Relaxed structures from a DFT study of Ni substituting for Mo at the (112)[1-10] symmetric tilt grain boundary in C11b MoSi2

They can include metastable forms and reference structures, such as a clean host or a free molecule. Learned potentials proposed many of the starting structures, and made any amorphous part.

A periodic cell (Mo26NiSi54), relaxed in r2SCAN:
81
Lattice="9.6053 0 0 0 9.6053 0 4.8027 4.8027 11.7272" pbc="T T T"
Ni 0.003 0.013 0.001
Mo 3.227 0.002 0.001
Mo 6.377 0.002 0
Mo -0.001 3.229 0
Mo 3.198 3.201 0
Mo 6.406 3.201 0
Mo -0.001 6.379 0.001
Mo 3.198 6.408 0.001
Mo 6.406 6.408 0.001
Si 1.588 1.59 1.266
Si 4.802 1.612 1.295
Si 8.017 1.589 1.266
Si 1.609 4.804 1.295
Si 4.802 4.805 1.28
Si 7.994 4.804 1.295
Si 1.586 8.021 1.264
Si 4.802 7.997 1.295
Si 8.019 8.021 1.265
Si 3.198 3.2 2.619
Si 6.407 3.2 2.619
Si 9.605 3.208 2.61
Si 3.197 6.409 2.619
Si 6.407 6.409 2.619
Si 9.605 6.4 2.61
Si 3.206 9.607 2.61
Si 6.398 9.607 2.61
Si 9.605 9.607 2.636
Mo 1.594 1.596 3.893
Mo 4.802 1.604 3.914
Mo 8.01 1.596 3.893
Mo 4.802 4.804 3.909
Mo 8.002 4.804 3.914
Mo 11.207 4.804 3.914
Mo 1.594 8.012 3.893
Mo 4.802 8.005 3.914
Mo 8.01 8.012 3.893
Si 3.199 3.201 5.197
Si 6.405 3.201 5.197
Si 9.604 3.204 5.196
Si 3.198 6.408 5.197
Si 6.405 6.408 5.197
Si 9.605 6.404 5.196
Si 3.202 9.607 5.196
Si 6.402 9.607 5.196
Si 9.605 9.607 5.2
Si 4.802 4.804 6.528
Si 8.005 4.804 6.532
Si 11.205 4.804 6.532
Si 4.802 8.007 6.532
Si 8.002 8.004 6.531
Si 11.208 8.004 6.532
Si 4.802 11.207 6.532
Si 8.001 11.21 6.531
Si 11.208 11.21 6.531
Mo 6.396 3.21 7.835
Mo 9.605 3.202 7.814
Mo 12.813 3.21 7.835
Mo 6.396 6.399 7.835
Mo 9.605 6.407 7.814
Mo 12.813 6.399 7.835
Mo 3.2 9.607 7.814
Mo 6.404 9.607 7.814
Mo 9.605 9.607 7.819
Si 4.802 4.805 9.092
Si 8.008 4.805 9.118
Si 11.201 4.805 9.118
Si 4.802 8.011 9.118
Si 8 8.003 9.109
Si 11.209 8.003 9.109
Si 4.802 11.204 9.118
Si 7.999 11.213 9.109
Si 11.209 11.213 9.11
Si 9.605 6.415 10.433
Si 6.412 9.607 10.433
Si 9.605 9.607 10.448
Si 12.797 9.607 10.433
Si 9.604 12.8 10.433
Si 6.39 6.393 10.462
Si 12.82 6.392 10.463
Si 6.388 12.824 10.463
Si 12.821 12.824 10.464

A periodic cell (Mo55NiSi112), relaxed in r2SCAN with the first 20 atoms held:
168
Lattice="9.056 0 0 4.528 9.0347 0 0 0 28.2001" pbc="T T T"
Mo 1.132 0.516 0
Mo 5.66 0.516 0
Mo 5.66 5.033 0
Mo 10.188 5.033 0
Si 3.396 4.014 1.13
Si 7.924 4.014 1.13
Si 7.924 8.532 1.13
Si 12.452 8.532 1.13
Si 5.66 2.734 1.343
Si 10.188 2.734 1.343
Si 5.66 7.251 1.343
Si 10.188 7.251 1.343
Si 5.66 2.734 26.857
Si 10.188 2.734 26.857
Si 5.66 7.251 26.857
Si 10.188 7.251 26.857
Si 3.396 4.014 27.07
Si 7.924 4.014 27.07
Si 7.924 8.532 27.07
Si 12.452 8.532 27.07
Mo 3.396 1.691 2.206
Mo 7.924 1.691 2.205
Mo 3.396 6.208 2.205
Mo 7.924 6.208 2.205
Si 1.132 0.556 2.743
Si 5.66 0.556 2.745
Si 5.66 5.075 2.745
Si 10.188 5.076 2.745
Si 3.396 3.955 3.558
Si 7.923 3.955 3.558
Si 7.924 8.47 3.558
Si 12.451 8.47 3.558
Mo 5.66 2.819 4.098
Mo 10.188 2.819 4.096
Mo 5.66 7.336 4.095
Mo 10.188 7.337 4.097
Si 3.397 1.699 4.743
Si 7.922 1.699 4.743
Si 3.394 6.217 4.745
Si 7.925 6.217 4.745
Si 1.131 0.544 5.408
Si 5.659 0.549 5.415
Si 5.659 5.065 5.413
Si 10.187 5.066 5.413
Mo 3.395 3.953 6.094
Mo 7.924 3.953 6.094
Mo 7.927 8.468 6.096
Mo 12.448 8.468 6.096
Si 5.659 2.834 6.707
Si 10.187 2.83 6.693
Si 5.659 7.345 6.702
Si 10.187 7.35 6.708
Si 3.397 1.682 7.393
Si 7.921 1.682 7.393
Si 3.397 6.198 7.401
Si 7.921 6.198 7.401
Mo 1.131 0.56 8.01
Mo 5.659 0.566 8.03
Mo 5.659 5.083 8.02
Mo 10.187 5.072 8.039
Si 3.399 3.961 8.696
Si 7.919 3.961 8.696
Si 7.923 8.479 8.692
Si 12.451 8.479 8.692
Si 10.187 2.786 9.296
Si 5.659 2.822 9.364
Si 5.659 7.327 9.365
Si 10.187 7.346 9.372
Mo 3.385 1.703 10.009
Mo 7.933 1.703 10.009
Mo 3.385 6.198 10.025
Mo 7.932 6.198 10.025
Si 1.131 0.556 10.522
Si 10.187 5.114 10.538
Si 5.659 0.566 10.561
Si 5.659 5.085 10.558
Si 3.376 3.942 11.391
Si 7.942 3.942 11.39
Si 7.926 8.484 11.368
Si 12.448 8.484 11.368
Ni 10.186 2.693 11.663
Mo 5.659 2.834 11.9
Mo 10.187 7.321 11.908
Mo 5.659 7.385 11.907
Si 3.401 1.816 12.761
Si 7.916 1.816 12.761
Si 3.388 6.302 12.785
Si 7.93 6.302 12.786
Si 10.187 4.769 12.895
Si 5.659 0.494 12.972
Si 1.131 0.57 12.951
Si 5.659 5.044 12.972
Mo 3.497 4.048 14.119
Mo 7.821 4.048 14.12
Mo 7.911 8.554 14.084
Mo 12.463 8.554 14.084
Si 1.131 0.532 15.222
Si 5.659 0.532 15.234
Si 5.659 5.028 15.248
Si 10.188 5.034 15.171
Si 3.403 1.815 15.445
Si 7.916 1.815 15.445
Si 3.395 6.322 15.434
Si 7.924 6.322 15.434
Mo 5.659 2.83 16.32
Mo 10.187 2.845 16.292
Mo 5.659 7.37 16.295
Mo 10.188 7.358 16.275
Si 3.4 3.979 16.846
Si 7.919 3.979 16.846
Si 7.922 8.494 16.841
Si 12.453 8.494 16.841
Si 10.188 5.095 17.635
Si 1.132 0.579 17.65
Si 5.66 0.578 17.654
Si 5.66 5.099 17.659
Mo 3.395 1.712 18.189
Mo 7.925 1.712 18.189
Mo 3.394 6.233 18.186
Mo 7.926 6.233 18.186
Si 10.187 2.832 18.835
Si 10.188 7.347 18.83
Si 5.66 7.351 18.839
Si 5.66 2.831 18.851
Si 3.395 3.981 19.508
Si 7.925 3.981 19.508
Si 7.923 8.498 19.507
Si 12.452 8.498 19.507
Mo 1.132 0.577 20.186
Mo 5.66 0.576 20.184
Mo 5.66 5.096 20.186
Mo 10.188 5.094 20.18
Si 3.395 1.696 20.801
Si 7.925 1.696 20.801
Si 3.395 6.215 20.799
Si 7.925 6.215 20.799
Si 5.66 2.843 21.496
Si 10.188 2.844 21.492
Si 5.66 7.362 21.494
Si 10.188 7.36 21.492
Mo 3.396 3.964 22.109
Mo 7.924 3.964 22.11
Mo 7.924 8.48 22.109
Mo 12.451 8.48 22.109
Si 1.132 0.56 22.785
Si 5.66 0.559 22.786
Si 5.66 5.077 22.787
Si 10.188 5.077 22.783
Si 3.396 1.708 23.455
Si 7.924 1.708 23.455
Si 3.396 6.226 23.454
Si 7.924 6.226 23.454
Mo 5.66 2.827 24.108
Mo 10.188 2.827 24.107
Mo 5.66 7.344 24.108
Mo 10.188 7.344 24.107
Si 3.396 3.961 24.643
Si 7.924 3.961 24.643
Si 7.924 8.478 24.643
Si 12.452 8.478 24.643
Si 1.132 0.562 25.451
Si 5.66 0.562 25.451
Si 5.66 5.08 25.451
Si 10.188 5.08 25.45
Mo 3.396 1.695 25.998
Mo 7.924 1.695 25.998
Mo 3.396 6.212 25.998
Mo 7.924 6.212 25.998

A periodic cell (Mo55NiSi112), relaxed in r2SCAN with the first 20 atoms held:
168
Lattice="9.056 0 0 4.528 9.0347 0 0 0 28.2001" pbc="T T T"
Mo 1.132 0.516 0
Mo 5.66 0.516 0
Mo 5.66 5.033 0
Mo 10.188 5.033 0
Si 3.396 4.014 1.13
Si 7.924 4.014 1.13
Si 7.924 8.532 1.13
Si 12.452 8.532 1.13
Si 5.66 2.734 1.343
Si 10.188 2.734 1.343
Si 5.66 7.251 1.343
Si 10.188 7.251 1.343
Si 5.66 2.734 26.857
Si 10.188 2.734 26.857
Si 5.66 7.251 26.857
Si 10.188 7.251 26.857
Si 3.396 4.014 27.07
Si 7.924 4.014 27.07
Si 7.924 8.532 27.07
Si 12.452 8.532 27.07
Mo 3.396 1.692 2.201
Mo 7.924 1.692 2.201
Mo 3.396 6.21 2.201
Mo 7.924 6.21 2.201
Si 1.131 0.558 2.746
Si 5.66 0.558 2.746
Si 5.66 5.075 2.745
Si 10.188 5.075 2.745
Si 3.395 3.956 3.556
Si 7.923 3.956 3.555
Si 7.923 8.473 3.555
Si 12.451 8.473 3.556
Mo 5.659 2.82 4.089
Mo 10.187 2.82 4.09
Mo 5.659 7.338 4.09
Mo 10.188 7.338 4.09
Si 3.395 1.7 4.742
Si 7.923 1.7 4.742
Si 3.395 6.218 4.743
Si 7.923 6.218 4.742
Si 1.131 0.55 5.411
Si 5.659 0.55 5.411
Si 5.659 5.069 5.41
Si 10.187 5.068 5.41
Mo 3.395 3.953 6.088
Mo 7.923 3.954 6.087
Mo 7.923 8.471 6.087
Mo 12.451 8.47 6.09
Si 5.659 2.831 6.699
Si 10.187 2.831 6.701
Si 10.187 7.349 6.703
Si 5.659 7.35 6.703
Si 3.395 1.683 7.397
Si 7.923 1.685 7.395
Si 3.394 6.199 7.395
Si 7.923 6.203 7.394
Mo 1.129 0.561 8.011
Mo 5.661 0.561 8.01
Mo 5.657 5.085 8.007
Mo 10.189 5.082 8.01
Si 3.396 3.965 8.694
Si 7.923 3.97 8.685
Si 7.923 8.487 8.692
Si 12.451 8.482 8.692
Si 5.659 2.815 9.339
Si 10.189 2.815 9.351
Si 5.659 7.332 9.358
Si 10.186 7.333 9.357
Mo 3.393 1.696 10.003
Mo 7.925 1.692 10.003
Mo 3.394 6.202 10.033
Mo 7.925 6.224 10.001
Si 1.127 0.559 10.547
Si 5.658 0.559 10.549
Si 5.671 5.072 10.548
Si 10.183 5.072 10.543
Si 7.919 3.968 11.343
Si 3.406 3.947 11.375
Si 7.915 8.484 11.365
Si 12.444 8.472 11.366
Mo 5.692 2.81 11.848
Mo 10.17 2.818 11.883
Mo 5.651 7.329 11.902
Mo 10.178 7.334 11.901
Si 7.923 1.764 12.753
Si 3.4 1.857 12.781
Si 3.367 6.282 12.756
Si 7.902 6.303 12.755
Si 1.147 0.509 12.972
Si 5.634 0.525 12.97
Si 5.685 5.008 12.988
Si 10.114 5.019 12.961
Mo 7.937 3.971 14.1
Ni 3.006 4.079 14.092
Mo 7.91 8.53 14.1
Mo 12.437 8.496 14.1
Si 1.148 0.509 15.229
Si 5.634 0.525 15.231
Si 5.684 5.007 15.213
Si 10.116 5.018 15.239
Si 7.924 1.764 15.447
Si 3.402 1.858 15.418
Si 3.369 6.282 15.443
Si 7.903 6.302 15.445
Mo 10.171 2.818 16.316
Mo 5.652 7.329 16.299
Mo 10.179 7.333 16.299
Mo 5.693 2.809 16.353
Si 3.408 3.946 16.826
Si 7.916 8.484 16.835
Si 12.445 8.471 16.834
Si 7.92 3.968 16.856
Si 1.128 0.559 17.653
Si 5.658 0.558 17.651
Si 5.672 5.072 17.653
Si 10.183 5.072 17.657
Mo 3.394 1.696 18.197
Mo 7.926 1.692 18.197
Mo 3.395 6.201 18.167
Mo 7.926 6.223 18.199
Si 10.19 2.814 18.849
Si 5.659 7.331 18.843
Si 10.186 7.333 18.843
Si 5.66 2.815 18.861
Si 3.397 3.965 19.506
Si 7.924 3.97 19.515
Si 7.923 8.486 19.508
Si 12.452 8.482 19.508
Mo 1.129 0.561 20.189
Mo 5.662 0.561 20.19
Mo 5.658 5.084 20.193
Mo 10.19 5.082 20.19
Si 3.396 1.683 20.803
Si 7.924 1.685 20.805
Si 3.395 6.199 20.805
Si 7.924 6.203 20.806
Si 5.66 2.831 21.501
Si 10.187 2.831 21.499
Si 5.66 7.35 21.497
Si 10.188 7.349 21.497
Mo 3.396 3.953 22.112
Mo 7.924 3.953 22.113
Mo 7.924 8.471 22.113
Mo 12.451 8.47 22.11
Si 1.132 0.55 22.789
Si 5.659 0.55 22.789
Si 5.66 5.069 22.79
Si 10.188 5.068 22.789
Si 3.396 1.7 23.458
Si 7.924 1.7 23.458
Si 3.396 6.218 23.457
Si 7.924 6.218 23.458
Mo 5.66 2.82 24.111
Mo 10.188 2.82 24.11
Mo 5.66 7.338 24.11
Mo 10.188 7.338 24.11
Si 3.396 3.956 24.644
Si 7.924 3.956 24.645
Si 7.924 8.473 24.645
Si 12.452 8.473 24.644
Si 1.132 0.558 25.454
Si 5.66 0.558 25.454
Si 5.66 5.075 25.454
Si 10.188 5.075 25.454
Mo 3.396 1.692 25.999
Mo 7.924 1.692 25.999
Mo 3.396 6.21 25.999
Mo 7.924 6.21 25.999

A slab (Mo55NiSi112), relaxed in r2SCAN with the first 20 atoms held:
168
Lattice="9.056 0 0 4.528 9.0347 0 0 0 40.27" pbc="T T F"
Si 5.659 2.78 17.809
Si 10.187 2.78 17.809
Si 5.659 7.297 17.809
Si 10.187 7.297 17.809
Si 3.395 4.061 18.023
Si 7.923 4.061 18.023
Si 7.923 8.578 18.023
Si 12.451 8.578 18.023
Mo 1.131 0.563 19.155
Mo 5.659 0.563 19.155
Mo 5.659 5.081 19.155
Mo 10.187 5.081 19.155
Si 3.395 4.065 20.284
Si 7.923 4.065 20.284
Si 7.923 8.582 20.284
Si 12.451 8.582 20.284
Si 5.659 2.782 20.499
Si 10.187 2.782 20.499
Si 5.659 7.3 20.499
Si 10.187 7.3 20.499
Si 3.389 6.629 6.51
Si 7.928 6.631 6.508
Si 3.217 2.03 6.569
Si 8.098 2.031 6.569
Mo 5.658 2.84 7.277
Mo 5.659 7.328 7.284
Mo 10.187 7.375 7.29
Ni 10.186 2.806 7.64
Si 7.914 8.57 7.844
Si 12.46 8.569 7.845
Si 3.387 3.97 7.912
Si 7.93 3.97 7.912
Si 5.659 0.626 8.438
Si 5.658 5.12 8.423
Si 10.187 5.128 8.398
Si 1.131 0.589 8.481
Mo 3.36 1.74 9.203
Mo 7.957 1.74 9.203
Mo 3.382 6.24 9.175
Mo 7.935 6.24 9.174
Si 5.658 2.849 9.788
Si 5.658 7.357 9.794
Si 10.186 7.375 9.792
Si 10.187 2.848 9.913
Si 7.922 8.514 10.447
Si 12.451 8.514 10.447
Si 3.398 4.004 10.463
Si 7.919 4.004 10.463
Mo 1.13 0.59 11.148
Mo 5.659 0.607 11.121
Mo 5.659 5.119 11.126
Mo 10.186 5.122 11.123
Si 3.391 1.722 11.768
Si 7.925 1.722 11.768
Si 3.395 6.246 11.755
Si 7.921 6.247 11.755
Si 5.659 2.87 12.444
Si 5.658 7.385 12.447
Si 10.186 7.394 12.441
Si 10.186 2.869 12.473
Mo 3.395 3.998 13.075
Mo 7.922 3.998 13.074
Mo 7.927 8.51 13.074
Mo 12.445 8.51 13.074
Si 1.131 0.591 13.732
Si 5.659 0.598 13.725
Si 5.659 5.115 13.729
Si 10.186 5.119 13.729
Si 3.396 1.742 14.414
Si 7.921 1.742 14.413
Si 3.394 6.262 14.408
Si 7.923 6.262 14.408
Mo 5.659 2.866 15.063
Mo 10.186 2.866 15.067
Mo 5.659 7.383 15.066
Mo 10.187 7.383 15.066
Si 3.395 4.002 15.598
Si 7.922 4.002 15.598
Si 7.923 8.517 15.597
Si 12.45 8.517 15.597
Si 1.131 0.604 16.404
Si 5.659 0.604 16.401
Si 5.659 5.122 16.402
Si 10.187 5.123 16.402
Mo 3.395 1.739 16.956
Mo 7.923 1.739 16.956
Mo 3.395 6.256 16.955
Mo 7.922 6.256 16.955
Mo 3.395 1.741 21.355
Mo 7.923 1.741 21.355
Mo 3.395 6.258 21.355
Mo 7.923 6.258 21.355
Si 1.131 0.607 21.903
Si 5.659 0.607 21.903
Si 5.659 5.124 21.903
Si 10.187 5.124 21.903
Si 3.395 4.003 22.71
Si 7.923 4.003 22.71
Si 7.923 8.521 22.71
Si 12.451 8.521 22.71
Mo 5.659 2.868 23.245
Mo 10.187 2.868 23.245
Mo 5.659 7.386 23.245
Mo 10.187 7.386 23.245
Si 3.395 1.748 23.897
Si 7.923 1.748 23.897
Si 3.395 6.265 23.897
Si 7.923 6.265 23.897
Si 1.131 0.6 24.573
Si 5.658 0.6 24.573
Si 5.659 5.117 24.573
Si 10.187 5.117 24.573
Mo 3.394 4.001 25.239
Mo 7.922 4.001 25.239
Mo 7.922 8.518 25.239
Mo 12.45 8.518 25.239
Si 5.658 2.878 25.86
Si 10.186 2.878 25.86
Si 5.658 7.395 25.86
Si 10.186 7.395 25.86
Si 3.394 1.73 26.546
Si 7.922 1.73 26.546
Si 3.394 6.247 26.546
Si 7.922 6.247 26.546
Mo 1.13 0.61 27.176
Mo 5.658 0.61 27.176
Mo 5.658 5.128 27.176
Mo 10.186 5.128 27.176
Si 3.395 4.003 27.839
Si 7.923 4.003 27.839
Si 7.923 8.52 27.839
Si 12.451 8.52 27.839
Si 5.658 2.855 28.502
Si 10.186 2.855 28.502
Si 5.658 7.372 28.502
Si 10.186 7.372 28.502
Mo 3.395 1.734 29.14
Mo 7.923 1.734 29.14
Mo 3.395 6.251 29.14
Mo 7.923 6.251 29.14
Si 1.13 0.608 29.79
Si 5.658 0.608 29.79
Si 5.658 5.125 29.79
Si 10.186 5.125 29.79
Si 3.394 3.98 30.468
Si 7.923 3.98 30.468
Si 7.923 8.497 30.468
Si 12.45 8.497 30.468
Mo 5.658 2.864 31.075
Mo 10.186 2.864 31.075
Mo 5.658 7.382 31.075
Mo 10.186 7.382 31.075
Si 3.394 1.732 31.846
Si 7.922 1.732 31.846
Si 3.394 6.249 31.846
Si 7.922 6.249 31.846
Si 1.131 0.608 32.333
Si 5.659 0.608 32.333
Si 5.659 5.126 32.333
Si 10.187 5.126 32.333
Mo 3.394 3.943 32.977
Mo 7.922 3.943 32.977
Mo 7.922 8.46 32.978
Mo 12.45 8.46 32.978
Si 5.658 3.274 33.771
Si 10.186 3.275 33.771
Si 5.658 7.792 33.771
Si 10.186 7.792 33.771
